Relaxed crystal structures

GdZn8In14AlSn8Sb32 (P-4), relaxed in r2SCAN+rVV10:
{"group": "P-4", "cell": {"a": 12.797, "c": 12.87}, "sites": [["Gd", "1a", 0, 0, 0], ["Al", "1d", 0.5, 0.5, 0.5], ["In", "1b", 0, 0, 0.5], ["In", "1c", 0.5, 0.5, 0], ["In", "2g", 0, 0.5, -0.0003], ["In", "2g", 0, 0.5, 0.5003], ["In", "4h", 0.2514, 0.2511, 0.0007], ["In", "4h", 0.2518, 0.2517, 0.5001], ["Zn", "4h", 0.2529, 0, 0.2535], ["Zn", "4h", 0.2523, 0.5011, 0.2522], ["Sn", "4h", 0, 0.2532, 0.2533], ["Sn", "4h", 0.5, 0.2515, 0.251], ["Sb", "4h", 0.1367, 0.1255, 0.1389], ["Sb", "4h", 0.6316, 0.1195, 0.1308], ["Sb", "4h", 0.1322, 0.6181, 0.1307], ["Sb", "4h", 0.6307, 0.6174, 0.1302], ["Sb", "4h", 0.1322, 0.8801, 0.3708], ["Sb", "4h", 0.6298, 0.8805, 0.3714], ["Sb", "4h", 0.1321, 0.3834, 0.3717], ["Sb", "4h", 0.6252, 0.3862, 0.3758]]}

MnZn6In16PbSn8Sb32 (P-42m), relaxed in r2SCAN+rVV10:
{"group": "P-42m", "cell": {"a": 12.895, "c": 12.901}, "sites": [["Mn", "1a", 0, 0, 0], ["Pb", "1d", 0.5, 0.5, 0], ["Zn", "2e", 0.5, 0, 0], ["Zn", "4n", 0.2502, 0.2502, 0.4999], ["Sn", "1c", 0, 0, 0.5], ["Sn", "1b", 0.5, 0.5, 0.5], ["Sn", "2f", 0.5, 0, 0.5], ["Sn", "4n", 0.2446, 0.2446, 0.0001], ["In", "8o", 0.0002, 0.251, 0.2523], ["In", "8o", 0.5026, 0.2449, 0.2534], ["Sb", "4n", 0.1174, 0.1174, 0.1251], ["Sb", "4n", 0.3663, 0.3663, 0.134], ["Sb", "8o", 0.6198, 0.1175, 0.1195], ["Sb", "4n", 0.3688, 0.3688, 0.6199], ["Sb", "4n", 0.1315, 0.1315, 0.6194], ["Sb", "8o", 0.3693, 0.8694, 0.6181]]}

MnZn7In15Sn8BiSb32 (P1), relaxed in r2SCAN+rVV10:
{"group": "P1", "cell": {"a": 12.843, "b": 12.838, "c": 12.904, "alpha": 89.99, "beta": 90.03, "gamma": 90}, "sites": [["Mn", "1a", 0.25, 0.5005, 0.2497], ["Bi", "1a", 0.0002, -0.0002, 0], ["In", "1a", 0.0002, -0.0002, 0.5002], ["In", "1a", 0.501, 0.4999, -0.0008], ["In", "1a", 0.501, 0.5, 0.5007], ["In", "1a", -0.001, 0.5001, -0.0009], ["In", "1a", 0.5, -0.0002, 0], ["In", "1a", -0.001, 0.4998, 0.5017], ["In", "1a", 0.5, 0.0001, 0.4993], ["In", "1a", 0.2514, 0.2505, -0.0011], ["In", "1a", 0.7487, 0.2514, 0.0003], ["In", "1a", 0.2515, 0.7498, -0.0004], ["In", "1a", 0.7486, 0.7482, -0.0006], ["In", "1a", 0.2502, 0.2497, 0.5002], ["In", "1a", 0.7493, 0.2503, 0.5007], ["In", "1a", 0.2508, 0.7506, 0.501], ["In", "1a", 0.7499, 0.7492, 0.4997], ["Zn", "1a", 0.2526, -0.0026, 0.2535], ["Zn", "1a", 0.7473, 0.0027, 0.2537], ["Zn", "1a", -0.0022, 0.7471, 0.746], ["Zn", "1a", 0.003, 0.2526, 0.747], ["Zn", "1a", 0.7498, 0.4997, 0.2501], ["Zn", "1a", 0.5002, 0.7496, 0.7503], ["Zn", "1a", 0.4996, 0.2504, 0.7496], ["Sn", "1a", -0.0016, 0.2513, 0.2525], ["Sn", "1a", -0.0014, 0.7489, 0.2523], ["Sn", "1a", 0.253, 0.0002, 0.7473], ["Sn", "1a", 0.7475, -0.0003, 0.7477], ["Sn", "1a", 0.5014, 0.249, 0.2496], ["Sn", "1a", 0.5016, 0.7511, 0.2498], ["Sn", "1a", 0.2505, 0.5001, 0.7502], ["Sn", "1a", 0.7497, 0.4999, 0.7502], ["Sb", "1a", 0.139, 0.1257, 0.1395], ["Sb", "1a", 0.8597, 0.8752, 0.139], ["Sb", "1a", 0.1258, 0.8614, 0.8597], ["Sb", "1a", 0.8746, 0.139, 0.8608], ["Sb", "1a", 0.6319, 0.1181, 0.1294], ["Sb", "1a", 0.369, 0.8813, 0.1299], ["Sb", "1a", 0.1191, 0.3691, 0.8704], ["Sb", "1a", 0.8808, 0.6312, 0.8695], ["Sb", "1a", 0.128, 0.6218, 0.1275], ["Sb", "1a", 0.8687, 0.3816, 0.1298], ["Sb", "1a", 0.6185, 0.8687, 0.8702], ["Sb", "1a", 0.3817, 0.1309, 0.8698], ["Sb", "1a", 0.6309, 0.6179, 0.1301], ["Sb", "1a", 0.3722, 0.3792, 0.128], ["Sb", "1a", 0.6183, 0.3691, 0.8694], ["Sb", "1a", 0.382, 0.6307, 0.8703], ["Sb", "1a", 0.1309, 0.8804, 0.371], ["Sb", "1a", 0.8683, 0.1189, 0.3716], ["Sb", "1a", 0.8804, 0.869, 0.629], ["Sb", "1a", 0.1197, 0.1306, 0.6294], ["Sb", "1a", 0.6314, 0.8814, 0.3711], ["Sb", "1a", 0.3695, 0.1193, 0.3704], ["Sb", "1a", 0.8804, 0.3692, 0.6302], ["Sb", "1a", 0.1196, 0.6304, 0.6292], ["Sb", "1a", 0.1287, 0.3803, 0.3732], ["Sb", "1a", 0.8683, 0.6169, 0.3713], ["Sb", "1a", 0.3835, 0.8686, 0.629], ["Sb", "1a", 0.617, 0.1317, 0.6289], ["Sb", "1a", 0.6313, 0.3811, 0.37], ["Sb", "1a", 0.3719, 0.6217, 0.3719], ["Sb", "1a", 0.3811, 0.369, 0.6297], ["Sb", "1a", 0.6191, 0.6312, 0.6305]]}

MnZn7In16Sn8Sb31I (P1), relaxed in r2SCAN+rVV10:
{"group": "P1", "cell": {"a": 12.831, "b": 12.877, "c": 14.32, "alpha": 90.21, "beta": 116.28, "gamma": 90.31}, "sites": [["Mn", "1a", 0.9864, 0.9979, 0.9912], ["I", "1a", 0.1136, 0.1758, 0.0742], ["Zn", "1a", 0.5028, -0.0064, 0.0067], ["Zn", "1a", 0.253, -0.0074, 0.4971], ["Zn", "1a", 0.7537, -0.0011, 0.5034], ["Zn", "1a", 0.3707, 0.5022, 0.2471], ["Zn", "1a", 0.6249, 0.4999, 0.751], ["Zn", "1a", 0.8688, 0.5063, 0.2507], ["Zn", "1a", 0.1207, 0.5079, 0.7419], ["Sn", "1a", 0.0001, 0.5041, 0.0001], ["Sn", "1a", 0.5002, 0.5012, 0.0008], ["Sn", "1a", 0.2518, 0.4991, 0.5011], ["Sn", "1a", 0.7495, 0.4999, 0.4991], ["Sn", "1a", 0.3544, 1.0191, 0.2396], ["Sn", "1a", 0.6126, -0.0007, 0.742], ["Sn", "1a", 0.8701, 0.0001, 0.2488], ["Sn", "1a", 0.1255, 0.0004, 0.7482], ["In", "1a", -0.0003, 0.2493, 0.4977], ["In", "1a", 0.5037, 0.2453, 0.4974], ["In", "1a", 0.108, 0.2716, 0.2646], ["In", "1a", 0.8701, 0.2504, 0.7457], ["In", "1a", 0.6251, 0.245, 0.2559], ["In", "1a", 0.373, 0.2495, 0.75], ["In", "1a", 0.2532, 0.2735, 0.9744], ["In", "1a", 0.7452, 0.2494, -0.0026], ["In", "1a", 0.0006, 0.7521, 0.4973], ["In", "1a", 0.5003, 0.7469, 0.5006], ["In", "1a", 0.1319, 0.7513, 0.2574], ["In", "1a", 0.8751, 0.7526, 0.7513], ["In", "1a", 0.6214, 0.752, 0.2503], ["In", "1a", 0.3749, 0.749, 0.751], ["In", "1a", 0.2584, 0.7525, 0.0036], ["In", "1a", 0.7503, 0.7524, -0.0002], ["Sb", "1a", 0.8064, 0.1203, 0.8704], ["Sb", "1a", 0.6766, 0.1208, 0.1188], ["Sb", "1a", 0.3256, 0.1149, 0.8835], ["Sb", "1a", 0.4209, 0.122, 0.6136], ["Sb", "1a", 0.5739, 0.11, 0.3831], ["Sb", "1a", 0.9304, 0.12, 0.6192], ["Sb", "1a", 0.0725, 0.1136, 0.3811], ["Sb", "1a", 0.0657, 0.8783, 0.8813], ["Sb", "1a", 0.9439, 0.8777, 0.1253], ["Sb", "1a", 0.5585, 0.8802, 0.8812], ["Sb", "1a", 0.4419, 0.8841, 0.1284], ["Sb", "1a", 0.3193, 0.8797, 0.3812], ["Sb", "1a", 0.69, 0.8788, 0.619], ["Sb", "1a", 0.8093, 0.8792, 0.382], ["Sb", "1a", 0.1926, 0.8792, 0.6188], ["Sb", "1a", 0.1966, 0.6236, 0.131], ["Sb", "1a", 0.803, 0.6211, 0.8689], ["Sb", "1a", 0.6944, 0.6246, 0.1312], ["Sb", "1a", 0.3029, 0.6192, 0.8695], ["Sb", "1a", 0.4483, 0.6187, 0.6333], ["Sb", "1a", 0.553, 0.6176, 0.3684], ["Sb", "1a", 0.9431, 0.6254, 0.6272], ["Sb", "1a", 0.0548, 0.618, 0.3697], ["Sb", "1a", 0.0552, 0.3902, 0.857], ["Sb", "1a", 0.9213, 0.3892, 0.1266], ["Sb", "1a", 0.5636, 0.3801, 0.8686], ["Sb", "1a", 0.4375, 0.3794, 0.1346], ["Sb", "1a", 0.3193, 0.3788, 0.3693], ["Sb", "1a", 0.6818, 0.3809, 0.6297], ["Sb", "1a", 0.815, 0.3792, 0.3678], ["Sb", "1a", 0.1833, 0.3796, 0.6308]]}

MnZn5In11AlSn6Sb24 (P1), relaxed in r2SCAN+rVV10:
{"group": "P1", "cell": {"a": 12.786, "b": 11.967, "c": 12.824, "alpha": 57.59, "beta": 89.95, "gamma": 74.49}, "sites": [["Mn", "1a", 0.0009, 0.0022, 0.0017], ["Al", "1a", 0.2513, 0.0005, 0.2508], ["Zn", "1a", 0.4982, -0.0001, 0.0026], ["Zn", "1a", 0.1674, 0.3301, 0.3322], ["Zn", "1a", 0.6666, 0.3324, 0.3335], ["Zn", "1a", 0.3314, 0.672, 0.6606], ["Zn", "1a", 0.8342, 0.6667, 0.6672], ["Sn", "1a", 0.0014, 0.0006, 0.498], ["Sn", "1a", 0.4985, -0.0001, 0.4984], ["Sn", "1a", 0.1693, 0.3322, 0.8357], ["Sn", "1a", 0.6643, 0.3357, 0.8319], ["Sn", "1a", 0.3341, 0.6675, 0.168], ["Sn", "1a", 0.8316, 0.666, 0.1668], ["In", "1a", 0.749, 0, 0.251], ["In", "1a", 0.4163, 0.3335, 0.5827], ["In", "1a", 0.9154, 0.3365, 0.5812], ["In", "1a", 0.584, 0.6653, 0.9173], ["In", "1a", 0.0838, 0.6657, 0.9164], ["In", "1a", 0.2507, -0.0002, 0.7493], ["In", "1a", 0.7486, 0.0004, 0.7488], ["In", "1a", 0.4144, 0.3342, 0.0829], ["In", "1a", 0.9187, 0.3318, 0.0845], ["In", "1a", 0.5811, 0.6698, 0.415], ["In", "1a", 0.0856, 0.6651, 0.4181], ["Sb", "1a", 0.0897, 0.155, 0.0509], ["Sb", "1a", 0.5786, 0.1593, 0.0411], ["Sb", "1a", 0.2458, 0.4896, 0.3734], ["Sb", "1a", 0.7431, 0.4927, 0.3736], ["Sb", "1a", 0.4131, 0.8243, 0.7073], ["Sb", "1a", 0.9134, 0.8259, 0.7066], ["Sb", "1a", 0.9191, 0.8373, 0.2039], ["Sb", "1a", 0.4134, 0.8489, 0.2015], ["Sb", "1a", 0.0871, 0.1758, 0.5324], ["Sb", "1a", 0.5861, 0.1747, 0.5312], ["Sb", "1a", 0.2549, 0.5117, 0.8622], ["Sb", "1a", 0.7558, 0.5067, 0.8667], ["Sb", "1a", 0.1612, 0.8388, 0.9592], ["Sb", "1a", 0.6565, 0.8425, 0.9594], ["Sb", "1a", 0.3223, 0.168, 0.2903], ["Sb", "1a", 0.825, 0.1751, 0.2923], ["Sb", "1a", 0.4899, 0.5101, 0.6241], ["Sb", "1a", 0.9935, 0.5072, 0.6282], ["Sb", "1a", 0.8383, 0.1622, 0.7976], ["Sb", "1a", 0.3425, 0.1575, 0.801], ["Sb", "1a", 0.0078, 0.4924, 0.1341], ["Sb", "1a", 0.508, 0.491, 0.1352], ["Sb", "1a", 0.1775, 0.8331, 0.4566], ["Sb", "1a", 0.6751, 0.8242, 0.4687]]}

ZnIn2SnSb4 (I-42m), relaxed in r2SCANh:
{"group": "I-42m", "cell": {"a": 6.421, "c": 12.852}, "sites": [["Zn", "2a", 0, 0, 0], ["In", "4d", 0, 0.5, 0.25], ["Sn", "2b", 0, 0, 0.5], ["Sb", "8i", 0.2387, 0.2387, 0.1203]]}

MnBeZn4In12Sn6Sb24 (P1), relaxed in r2SCAN+rVV10:
{"group": "P1", "cell": {"a": 12.769, "b": 11.962, "c": 12.831, "alpha": 57.57, "beta": 90, "gamma": 74.52}, "sites": [["Mn", "1a", -0.0005, -0.0005, -0.0002], ["Be", "1a", 0.1664, 0.3329, 0.3334], ["Zn", "1a", 0.501, -0.0029, 0.0015], ["Zn", "1a", 0.6674, 0.3314, 0.3338], ["Zn", "1a", 0.3328, 0.6683, 0.6647], ["Zn", "1a", 0.8325, 0.6695, 0.6658], ["Sn", "1a", 0.0026, 0.0008, 0.4992], ["Sn", "1a", 0.496, 0.0036, 0.4983], ["Sn", "1a", 0.1682, 0.3341, 0.8326], ["Sn", "1a", 0.6643, 0.3354, 0.8322], ["Sn", "1a", 0.3328, 0.6632, 0.1678], ["Sn", "1a", 0.8356, 0.6614, 0.1695], ["In", "1a", 0.2503, 0.0032, 0.2508], ["In", "1a", 0.7487, -0.0004, 0.2511], ["In", "1a", 0.4139, 0.3337, 0.5807], ["In", "1a", 0.9188, 0.3337, 0.5804], ["In", "1a", 0.5834, 0.6665, 0.9166], ["In", "1a", 0.0843, 0.6619, 0.9202], ["In", "1a", 0.2498, 0.0029, 0.7454], ["In", "1a", 0.7492, -0.0001, 0.7492], ["In", "1a", 0.4144, 0.3328, 0.0854], ["In", "1a", 0.9187, 0.3347, 0.0852], ["In", "1a", 0.5829, 0.6668, 0.4165], ["In", "1a", 0.0844, 0.6615, 0.4177], ["Sb", "1a", 0.081, 0.1617, 0.0405], ["Sb", "1a", 0.5778, 0.158, 0.0418], ["Sb", "1a", 0.2413, 0.4833, 0.3718], ["Sb", "1a", 0.7449, 0.4903, 0.3748], ["Sb", "1a", 0.4126, 0.8248, 0.7071], ["Sb", "1a", 0.9144, 0.8256, 0.7083], ["Sb", "1a", 0.9187, 0.8374, 0.2035], ["Sb", "1a", 0.419, 0.8409, 0.2001], ["Sb", "1a", 0.0917, 0.1828, 0.5224], ["Sb", "1a", 0.5868, 0.175, 0.5321], ["Sb", "1a", 0.2553, 0.5091, 0.8647], ["Sb", "1a", 0.7552, 0.5083, 0.8666], ["Sb", "1a", 0.1615, 0.8394, 0.9565], ["Sb", "1a", 0.6608, 0.8391, 0.9607], ["Sb", "1a", 0.3163, 0.1838, 0.2939], ["Sb", "1a", 0.826, 0.1738, 0.2928], ["Sb", "1a", 0.4891, 0.5092, 0.6238], ["Sb", "1a", 0.991, 0.5081, 0.6268], ["Sb", "1a", 0.8382, 0.1627, 0.7958], ["Sb", "1a", 0.3427, 0.157, 0.8011], ["Sb", "1a", 0.0168, 0.4834, 0.1445], ["Sb", "1a", 0.5094, 0.4902, 0.1347], ["Sb", "1a", 0.1752, 0.8234, 0.4658], ["Sb", "1a", 0.6719, 0.8271, 0.4675]]}

MnZn5In11AlSn6Sb24 (P1), relaxed in r2SCAN+rVV10:
{"group": "P1", "cell": {"a": 12.786, "b": 11.968, "c": 11.967, "alpha": 106.43, "beta": 74.47, "gamma": 74.49}, "sites": [["Mn", "1a", 0.0012, 0.003, 0.0014], ["Al", "1a", 0.1259, 0.251, 0.2509], ["Zn", "1a", 0.4954, 0.0028, 0.0034], ["Zn", "1a", 0.0004, 0.3323, 0.6627], ["Zn", "1a", 0.5007, 0.3339, 0.6653], ["Zn", "1a", 0.0012, 0.6625, 0.332], ["Zn", "1a", 0.4993, 0.6655, 0.3339], ["Sn", "1a", 0.2513, 0.1674, 0.835], ["Sn", "1a", 0.7478, 0.1678, 0.8327], ["Sn", "1a", 0.2469, 0.4996, 0.5002], ["Sn", "1a", 0.7543, 0.4971, 0.4963], ["Sn", "1a", 0.2507, 0.8347, 0.1668], ["Sn", "1a", 0.747, 0.8332, 0.1681], ["In", "1a", 0.6226, 0.2511, 0.2511], ["In", "1a", 0.1248, 0.5823, 0.9164], ["In", "1a", 0.6256, 0.5819, 0.9173], ["In", "1a", 0.1244, 0.9162, 0.5822], ["In", "1a", 0.6247, 0.9175, 0.5821], ["In", "1a", 0.3719, 0.4174, 0.0849], ["In", "1a", 0.8768, 0.4157, 0.0827], ["In", "1a", 0.3786, 0.7467, 0.7468], ["In", "1a", 0.8713, 0.7513, 0.7513], ["In", "1a", 0.3719, 0.0851, 0.4174], ["In", "1a", 0.8776, 0.0825, 0.4156], ["Sb", "1a", 0.0643, 0.2058, 0.0508], ["Sb", "1a", 0.5572, 0.2002, 0.0414], ["Sb", "1a", 0.0557, 0.5337, 0.709], ["Sb", "1a", 0.5632, 0.53, 0.705], ["Sb", "1a", 0.0597, 0.8625, 0.3721], ["Sb", "1a", 0.555, 0.8664, 0.3751], ["Sb", "1a", 0.8169, 0.0409, 0.2025], ["Sb", "1a", 0.3121, 0.0503, 0.2028], ["Sb", "1a", 0.8232, 0.3726, 0.8643], ["Sb", "1a", 0.3225, 0.3744, 0.8648], ["Sb", "1a", 0.8209, 0.7077, 0.5317], ["Sb", "1a", 0.3199, 0.7061, 0.5321], ["Sb", "1a", 0.1835, 0.7966, 0.9572], ["Sb", "1a", 0.6747, 0.8026, 0.9613], ["Sb", "1a", 0.1774, 0.1344, 0.6286], ["Sb", "1a", 0.6793, 0.1348, 0.6238], ["Sb", "1a", 0.1761, 0.4586, 0.2914], ["Sb", "1a", 0.6793, 0.4668, 0.2914], ["Sb", "1a", 0.9387, 0.9599, 0.7987], ["Sb", "1a", 0.4421, 0.9581, 0.8004], ["Sb", "1a", 0.9504, 0.2887, 0.4569], ["Sb", "1a", 0.4389, 0.2937, 0.4687], ["Sb", "1a", 0.9401, 0.6267, 0.1343], ["Sb", "1a", 0.4405, 0.6256, 0.1351]]}

MnZn5In11AlSn6Sb24 (P1), relaxed in r2SCAN:
{"group": "P1", "cell": {"a": 12.855, "b": 12.03, "c": 12.03, "alpha": 106.45, "beta": 74.47, "gamma": 74.49}, "sites": [["Mn", "1a", 0.0012, 0.0029, 0.0014], ["Al", "1a", 0.1259, 0.251, 0.2508], ["Zn", "1a", 0.4955, 0.0028, 0.0032], ["Zn", "1a", 0.0005, 0.3323, 0.6627], ["Zn", "1a", 0.5007, 0.3338, 0.6653], ["Zn", "1a", 0.0012, 0.6626, 0.332], ["Zn", "1a", 0.4993, 0.6657, 0.3337], ["Sn", "1a", 0.2511, 0.1674, 0.8351], ["Sn", "1a", 0.7481, 0.1678, 0.8327], ["Sn", "1a", 0.2471, 0.4994, 0.5], ["Sn", "1a", 0.7541, 0.4971, 0.4963], ["Sn", "1a", 0.2506, 0.8348, 0.1669], ["Sn", "1a", 0.7471, 0.8333, 0.168], ["In", "1a", 0.6227, 0.2511, 0.2511], ["In", "1a", 0.125, 0.5823, 0.9162], ["In", "1a", 0.6256, 0.5821, 0.9173], ["In", "1a", 0.1244, 0.9162, 0.5821], ["In", "1a", 0.6246, 0.9175, 0.5821], ["In", "1a", 0.3721, 0.4173, 0.0847], ["In", "1a", 0.8768, 0.4159, 0.0828], ["In", "1a", 0.3785, 0.7468, 0.7468], ["In", "1a", 0.8716, 0.7512, 0.751], ["In", "1a", 0.3719, 0.0852, 0.4173], ["In", "1a", 0.8775, 0.0826, 0.4156], ["Sb", "1a", 0.0643, 0.206, 0.0509], ["Sb", "1a", 0.5575, 0.2003, 0.0412], ["Sb", "1a", 0.0561, 0.5338, 0.7087], ["Sb", "1a", 0.5632, 0.5302, 0.7049], ["Sb", "1a", 0.0598, 0.8628, 0.3721], ["Sb", "1a", 0.5553, 0.8667, 0.3749], ["Sb", "1a", 0.8167, 0.041, 0.2027], ["Sb", "1a", 0.3119, 0.0504, 0.2028], ["Sb", "1a", 0.823, 0.3727, 0.8645], ["Sb", "1a", 0.3223, 0.3743, 0.8649], ["Sb", "1a", 0.8207, 0.7076, 0.5318], ["Sb", "1a", 0.3198, 0.706, 0.5321], ["Sb", "1a", 0.1837, 0.7965, 0.9572], ["Sb", "1a", 0.6751, 0.8024, 0.9612], ["Sb", "1a", 0.1777, 0.1342, 0.6285], ["Sb", "1a", 0.6796, 0.1346, 0.624], ["Sb", "1a", 0.1764, 0.4584, 0.2913], ["Sb", "1a", 0.6794, 0.4667, 0.2914], ["Sb", "1a", 0.9387, 0.9599, 0.7984], ["Sb", "1a", 0.4419, 0.9583, 0.8002], ["Sb", "1a", 0.9503, 0.2889, 0.4567], ["Sb", "1a", 0.4389, 0.2937, 0.4684], ["Sb", "1a", 0.9401, 0.6268, 0.134], ["Sb", "1a", 0.4404, 0.6258, 0.1348]]}
